Relaxed structures: Fm-3m Pt(111) on P42/mnm ZnSb2O6(100)

14 cells of Pt(111) on 2 of ZnSb2O6(100), with [1-21] along [010]; the film is strained by −3.2% and −4.5% in the plane and +5.2% along its normal. The learned potential PET-MAD placed the film on the substrate, for up to three pairs of terminations. DFT then relaxed up to 6 Å on each side of the interface, with the rest of the substrate held and the rest of the film rigid, and the same atoms of each slab alone.

The interface (O96Pt84Sb32Zn16), relaxed in r2SCAN+rVV10:
228
Lattice="4.6675 0 0 0 18.598 0 0 0 46.08" pbc="T T F"
O 2.943 2.947 6.907
O 2.948 6.352 6.908
O 2.943 12.246 6.907
O 2.948 15.651 6.908
O 3.112 0 7.069
O 3.112 9.299 7.069
Zn 2.572 4.65 7.746
Zn 2.572 13.949 7.746
Sb 2.387 1.566 8.056
Sb 2.388 7.731 8.056
Sb 2.387 10.865 8.056
Sb 2.388 17.03 8.056
O 1.287 0 8.771
O 1.242 3.003 8.85
O 1.242 6.295 8.848
O 1.287 9.299 8.771
O 1.242 12.302 8.85
O 1.242 15.594 8.848
O 3.666 1.577 9.52
O 3.711 4.65 9.474
O 3.665 7.724 9.521
O 3.666 10.876 9.52
O 3.711 13.949 9.474
O 3.665 17.023 9.521
Zn 0.031 0.002 10.408
Sb 4.65 3.098 10.355
Sb 4.65 6.203 10.354
Zn 0.031 9.3 10.408
Sb 4.65 12.397 10.355
Sb 4.65 15.502 10.354
O 0.886 4.651 11.226
O 0.886 13.95 11.226
O 0.945 1.612 11.277
O 0.945 7.689 11.277
O 0.945 10.911 11.277
O 0.945 16.988 11.277
O 3.228 0.001 11.832
O 3.271 3.051 11.789
O 3.272 6.248 11.79
O 3.228 9.3 11.832
O 3.271 12.35 11.789
O 3.272 15.547 11.79
Sb 2.334 1.559 12.707
Zn 2.334 4.65 12.707
Sb 2.334 7.74 12.707
Sb 2.334 10.858 12.707
Zn 2.334 13.948 12.707
Sb 2.334 17.039 12.707
O 1.449 0 13.591
O 1.404 3.04 13.637
O 1.404 6.259 13.637
O 1.449 9.299 13.591
O 1.404 12.339 13.637
O 1.404 15.558 13.637
O 3.737 1.609 14.111
O 3.737 7.689 14.111
O 3.737 10.909 14.111
O 3.737 16.988 14.111
O 3.783 4.65 14.156
O 3.783 13.948 14.156
Zn 0 0 15.041
Sb 0 3.091 15.041
Sb 0 6.208 15.041
Zn 0 9.299 15.041
Sb 0 12.39 15.041
Sb 0 15.507 15.041
O 0.885 4.65 15.925
O 0.885 13.948 15.925
O 0.93 1.609 15.971
O 0.93 7.689 15.971
O 0.93 10.909 15.971
O 0.93 16.988 15.971
O 3.264 3.04 16.444
O 3.264 6.259 16.444
O 3.264 12.339 16.444
O 3.264 15.558 16.444
O 3.218 0 16.49
O 3.218 9.299 16.49
Sb 2.334 1.559 17.375
Zn 2.334 4.65 17.375
Sb 2.334 7.74 17.375
Sb 2.334 10.858 17.375
Zn 2.334 13.948 17.375
Sb 2.334 17.039 17.375
O 1.449 0 18.259
O 1.404 3.04 18.304
O 1.404 6.259 18.304
O 1.449 9.299 18.259
O 1.404 12.339 18.304
O 1.404 15.558 18.304
O 3.737 1.609 18.778
O 3.783 4.65 18.824
O 3.737 7.689 18.778
O 3.737 10.909 18.778
O 3.783 13.948 18.824
O 3.737 16.988 18.778
Zn 0 0 19.708
Sb 0 3.091 19.708
Sb 0 6.208 19.708
Zn 0 9.299 19.708
Sb 0 12.39 19.708
Sb 0 15.507 19.708
O 0.954 1.606 20.636
O 0.9 4.647 20.573
O 0.961 7.695 20.554
O 0.961 10.903 20.554
O 0.9 13.951 20.573
O 0.954 16.991 20.636
O 3.292 6.255 21.135
O 3.252 9.299 21.144
O 3.292 12.343 21.135
O 3.298 3.036 21.175
O 3.298 15.562 21.175
O 3.245 0 21.253
Sb 2.316 7.745 21.984
Sb 2.316 10.853 21.983
Sb 2.324 1.573 22.094
Zn 2.303 4.666 22.076
Zn 2.303 13.932 22.076
Sb 2.324 17.025 22.094
O 1.355 9.299 22.734
O 1.293 6.31 22.846
O 1.293 12.287 22.846
O 1.406 0 22.946
O 1.328 3.064 22.943
O 1.328 15.534 22.943
O 3.774 4.726 23.54
O 3.627 7.755 23.483
O 3.627 10.842 23.483
O 3.774 13.871 23.54
O 3.651 1.617 23.626
O 3.651 16.981 23.626
Zn 0.033 9.299 24.214
Zn 0.088 0 24.427
Sb 4.662 3.169 24.445
Sb 0.01 6.329 24.387
Sb 0.01 12.269 24.387
Sb 4.661 15.429 24.445
O 1.253 4.834 25.01
O 1.177 7.841 25.017
O 1.177 10.757 25.017
O 1.253 13.763 25.01
O 1.095 1.721 25.253
O 1.095 16.877 25.253
Pt 3.741 3.886 26.92
Pt 3.737 6.58 26.874
Pt 3.737 12.017 26.874
Pt 3.741 14.711 26.919
Pt 1.413 5.239 27.023
Pt 1.378 7.949 27.019
Pt 1.378 10.648 27.019
Pt 1.413 13.358 27.022
Pt 3.705 9.299 27.08
Pt 1.385 2.588 27.172
Pt 1.385 16.009 27.172
Pt 3.71 1.294 27.284
Pt 3.71 17.303 27.284
Pt 1.392 -0.001 27.383
Pt 3.815 5.303 29.385
Pt 1.488 6.62 29.386
Pt 1.481 9.299 29.403
Pt 1.488 11.978 29.385
Pt 3.815 13.294 29.385
Pt 1.483 3.958 29.45
Pt 3.816 7.954 29.46
Pt 3.816 10.643 29.46
Pt 1.483 14.64 29.45
Pt 3.808 2.682 29.6
Pt 3.808 15.916 29.601
Pt 3.802 0 29.685
Pt 1.47 1.336 29.698
Pt 1.47 17.262 29.699
Pt 1.511 5.347 31.847
Pt 1.511 13.251 31.847
Pt 3.841 4.028 31.922
Pt 3.845 6.662 31.87
Pt 1.512 7.98 31.856
Pt 3.844 9.299 31.921
Pt 1.512 10.618 31.856
Pt 3.845 11.936 31.87
Pt 3.841 14.57 31.922
Pt 1.496 0 32.026
Pt 3.833 1.349 31.997
Pt 1.504 2.702 31.965
Pt 1.505 15.896 31.965
Pt 3.833 17.249 31.997
Pt 3.965 0 34.336
Pt 1.631 1.329 34.336
Pt 3.965 2.657 34.336
Pt 1.631 3.985 34.336
Pt 3.965 5.314 34.336
Pt 1.631 6.642 34.336
Pt 3.965 7.971 34.336
Pt 1.631 9.299 34.336
Pt 3.965 10.627 34.336
Pt 1.631 11.956 34.336
Pt 3.965 13.284 34.336
Pt 1.631 14.613 34.336
Pt 3.965 15.941 34.336
Pt 1.631 17.27 34.336
Pt 0.069 1.323 36.712
Pt 2.403 2.651 36.712
Pt 0.069 3.98 36.712
Pt 2.403 5.308 36.712
Pt 0.069 6.636 36.712
Pt 2.403 7.965 36.712
Pt 0.069 9.293 36.712
Pt 2.403 10.622 36.712
Pt 0.069 11.95 36.712
Pt 2.403 13.279 36.712
Pt 0.069 14.607 36.712
Pt 2.403 15.936 36.712
Pt 0.069 17.264 36.712
Pt 2.403 18.592 36.712
Pt 3.176 1.324 39.138
Pt 0.843 2.652 39.138
Pt 3.176 3.981 39.138
Pt 0.843 5.309 39.138
Pt 3.176 6.637 39.138
Pt 0.843 7.966 39.138
Pt 3.176 9.294 39.138
Pt 0.843 10.623 39.138
Pt 3.176 11.951 39.138
Pt 0.843 13.279 39.138
Pt 3.176 14.608 39.138
Pt 0.843 15.936 39.138
Pt 3.176 17.265 39.138
Pt 0.843 18.593 39.138

The strained slab of Fm-3m Pt(111) alone (Pt84), relaxed in r2SCAN+rVV10:
84
Lattice="4.6675 0 0 0 18.598 0 0 0 25.6" pbc="T T F"
Pt 3.493 1.323 6.831
Pt 1.159 2.652 6.831
Pt 3.493 3.98 6.831
Pt 1.159 5.309 6.831
Pt 3.493 6.637 6.831
Pt 1.159 7.966 6.831
Pt 3.493 9.294 6.831
Pt 1.159 10.622 6.831
Pt 3.493 11.951 6.831
Pt 1.159 13.279 6.831
Pt 3.493 14.608 6.831
Pt 1.159 15.936 6.831
Pt 3.493 17.265 6.831
Pt 1.159 18.593 6.831
Pt 3.764 0 9.248
Pt 1.431 1.328 9.248
Pt 3.765 2.657 9.248
Pt 1.431 3.985 9.248
Pt 3.765 5.314 9.248
Pt 1.431 6.642 9.248
Pt 3.764 7.971 9.248
Pt 1.431 9.299 9.248
Pt 3.765 10.627 9.248
Pt 1.431 11.956 9.248
Pt 3.764 13.284 9.248
Pt 1.431 14.613 9.248
Pt 3.765 15.941 9.248
Pt 1.431 17.27 9.248
Pt 1.509 0.003 11.632
Pt 3.842 1.331 11.632
Pt 1.509 2.66 11.632
Pt 3.842 3.988 11.632
Pt 1.509 5.317 11.632
Pt 3.842 6.645 11.632
Pt 1.509 7.973 11.632
Pt 3.842 9.302 11.632
Pt 1.509 10.63 11.632
Pt 3.842 11.959 11.632
Pt 1.509 13.287 11.632
Pt 3.842 14.615 11.632
Pt 1.509 15.944 11.632
Pt 3.842 17.272 11.632
Pt 3.993 0.004 14.024
Pt 1.659 1.332 14.024
Pt 3.993 2.661 14.024
Pt 1.659 3.989 14.024
Pt 3.993 5.318 14.024
Pt 1.659 6.646 14.024
Pt 3.993 7.974 14.024
Pt 1.659 9.303 14.024
Pt 3.993 10.631 14.024
Pt 1.659 11.96 14.024
Pt 3.993 13.288 14.024
Pt 1.659 14.617 14.024
Pt 3.993 15.945 14.024
Pt 1.659 17.273 14.024
Pt 2.431 -0.002 16.4
Pt 0.097 1.327 16.4
Pt 2.431 2.655 16.4
Pt 0.097 3.984 16.4
Pt 2.431 5.312 16.4
Pt 0.097 6.64 16.4
Pt 2.431 7.969 16.4
Pt 0.097 9.297 16.4
Pt 2.431 10.626 16.4
Pt 0.097 11.954 16.4
Pt 2.431 13.283 16.4
Pt 0.097 14.611 16.4
Pt 2.431 15.94 16.4
Pt 0.097 17.268 16.4
Pt 0.871 -0.001 18.826
Pt 3.204 1.328 18.826
Pt 0.871 2.656 18.826
Pt 3.204 3.984 18.826
Pt 0.871 5.313 18.826
Pt 3.204 6.641 18.826
Pt 0.871 7.97 18.826
Pt 3.204 9.298 18.826
Pt 0.871 10.627 18.826
Pt 3.204 11.955 18.826
Pt 0.871 13.283 18.826
Pt 3.204 14.612 18.826
Pt 0.871 15.94 18.826
Pt 3.204 17.269 18.826
